Relaxed structures: Fm-3m Au(100) on Pm-3m YPd3(100)

2 cells of Au(100) on 1 of YPd3(100), with [010] along [010]; the film is strained by −0.7% and −0.7% in the plane and +1.1% along its normal. The learned potential PET-MAD placed the film on the substrate, for up to three pairs of terminations. DFT then relaxed up to 6 Å on each side of the interface, with the rest of the substrate held and the rest of the film rigid, and the same atoms of each slab alone.

The interface (Au12Pd9Y3), relaxed in r2SCAN+rVV10:
24
Lattice="4.083 0 0 0 4.083 0 0 0 35.84" pbc="T T F"
Pd 2.039 0.003 6.583
Pd 4.081 2.044 6.583
Y 0.001 0.003 8.527
Pd 2.041 2.045 8.561
Pd 2.041 0 10.594
Pd 0 2.043 10.594
Y 4.082 0.001 12.598
Pd 2.041 2.042 12.596
Pd 2.042 0.001 14.646
Pd 0 2.043 14.646
Y 0 0.002 16.595
Pd 2.042 2.043 16.71
Au 2.042 0.002 18.803
Au 0.001 2.043 18.803
Au 2.042 2.044 20.891
Au 0 0.003 20.985
Au 2.041 0.003 23.025
Au 0 2.045 23.025
Au 4.082 0.003 25.101
Au 2.041 2.044 25.101
Au 4.075 2.034 27.193
Au 2.034 4.076 27.193
Au 2.035 2.035 29.26
Au 4.076 4.076 29.26

The strained slab of Fm-3m Au(100) alone (Au12), relaxed in r2SCAN+rVV10:
12
Lattice="4.083 0 0 0 4.083 0 0 0 24" pbc="T T F"
Au 2.043 0.006 6.799
Au 0.002 2.047 6.799
Au 4.082 0.006 8.868
Au 2.04 2.047 8.867
Au 2.041 0.004 10.958
Au 4.082 2.046 10.958
Au 0 0.004 13.041
Au 2.041 2.046 13.041
Au 4.076 2.036 15.134
Au 2.034 4.077 15.134
Au 2.035 2.036 17.201
Au 4.077 4.078 17.201

The interface (Au12Pd9Y3), relaxed in r2SCAN+rVV10:
24
Lattice="4.083 0 0 0 4.083 0 0 0 35.84" pbc="T T F"
Y 0 0.004 6.632
Pd 2.039 2.042 6.872
Pd 2.04 0.001 8.718
Pd 4.082 2.042 8.717
Y 4.08 0 10.787
Pd 2.04 2.043 10.781
Pd 2.04 0.001 12.803
Pd 4.082 2.042 12.803
Y 4.082 0.001 14.826
Pd 2.04 2.043 14.841
Pd 2.04 0.001 16.854
Pd 4.082 2.043 16.854
Au 4.082 0.001 18.797
Au 2.041 2.043 18.775
Au 2.041 0.002 20.852
Au 0 2.043 20.852
Au 0 0.002 22.913
Au 2.042 2.043 22.92
Au 2.042 0.001 24.971
Au 0 2.043 24.971
Au 2.034 2.033 27.064
Au 4.076 4.075 27.064
Au 4.077 2.033 29.13
Au 2.035 4.075 29.13
